Relaxed structures: In0.8125Al0.125Ga0.0625As/In0.25Al0.75As0.1875Sb0.8125 on In0.875Al0.125As(001)

Each layer is strained to the substrate's lattice, and an alloy is one quasirandom cell.

A superlattice of the two layers (Al21As28GaIn26Sb20), relaxed in r2SCAN:
96
Lattice="8.5334 0 0 0 8.5334 0 0 0 36.7484" pbc="T T T"
In 0.014 4.316 0.728
Al 4.26 4.331 0.843
In 4.295 8.472 0.784
In 8.507 8.482 0.761
As 2.21 4.281 2.21
As 6.333 4.396 2.232
As 6.41 8.417 2.343
As 2.126 8.531 2.259
In 6.394 2.162 3.7
Al 6.396 6.382 3.736
In 2.144 2.148 3.766
In 2.138 6.396 3.761
As 4.377 6.398 5.16
As 8.425 6.387 5.155
As 4.297 2.134 5.274
As 8.507 2.139 5.261
In 4.309 4.304 6.747
In 4.31 8.492 6.749
In 8.491 4.3 6.75
In 8.486 8.492 6.754
As 2.134 4.272 8.213
As 2.141 8.523 8.235
As 6.399 4.361 8.336
As 6.387 8.427 8.358
In 2.154 2.145 9.762
In 6.384 2.139 9.762
In 2.148 6.383 9.756
Ga 6.383 6.379 9.763
As 4.367 6.304 11.217
As 8.429 6.394 11.15
As 8.523 2.125 11.259
As 4.283 2.22 11.331
Al 4.312 4.294 12.68
In 8.474 4.294 12.73
In 4.304 8.493 12.714
In 8.485 8.491 12.731
As 2.251 4.283 14.032
As 6.263 4.352 14.217
As 2.134 8.522 14.183
As 6.387 8.434 14.317
In 2.179 2.185 15.624
In 2.169 6.35 15.637
In 6.347 2.145 15.711
Al 6.348 6.373 15.671
As 8.438 6.285 17.008
As 0.025 2.229 17.136
As 4.345 6.402 17.16
As 4.23 2.116 17.29
Al 4.284 4.294 18.512
Al 8.507 4.298 18.461
In 0.067 8.483 18.507
Al 4.185 8.489 18.559
Sb 2.114 4.37 20.003
As 2.215 8.428 20.046
Sb 6.414 4.33 20.08
Sb 6.325 8.475 20.092
In 2.133 2.059 21.567
Al 2.149 6.495 21.577
Al 6.405 6.416 21.692
In 6.419 2.125 21.77
Sb 0.038 6.446 23.206
Sb 4.247 6.432 23.207
Sb 4.207 2.097 23.406
Sb 0.075 2.096 23.453
Al 0.005 4.347 24.835
Al 4.266 4.317 24.789
Al 4.175 8.472 24.909
Al 0.105 8.45 24.952
Sb 2.163 4.399 26.34
As 2.162 8.395 26.344
Sb 6.371 4.31 26.407
Sb 6.385 8.499 26.405
In 2.151 2.047 27.822
Al 6.376 2.123 27.935
Al 2.245 6.502 27.925
Al 6.273 6.423 28.033
Sb 0.031 6.384 29.384
As 4.22 6.459 29.449
Sb 8.484 2.162 29.507
Sb 4.308 2.098 29.57
Al 4.243 4.421 30.881
Al 0.021 4.319 30.997
Al 4.184 8.397 31.033
In 0.077 8.488 31.192
Sb 2.17 4.363 32.517
Sb 6.367 4.409 32.471
As 2.29 8.433 32.628
Sb 6.257 8.426 32.665
In 2.234 2.076 34.139
Al 2.196 6.475 34.121
In 6.326 2.209 34.17
Al 6.361 6.354 34.253
Sb 0.045 6.418 35.654
Sb 0.01 2.116 35.802
Sb 4.237 6.291 35.811
Sb 4.278 2.239 36.014
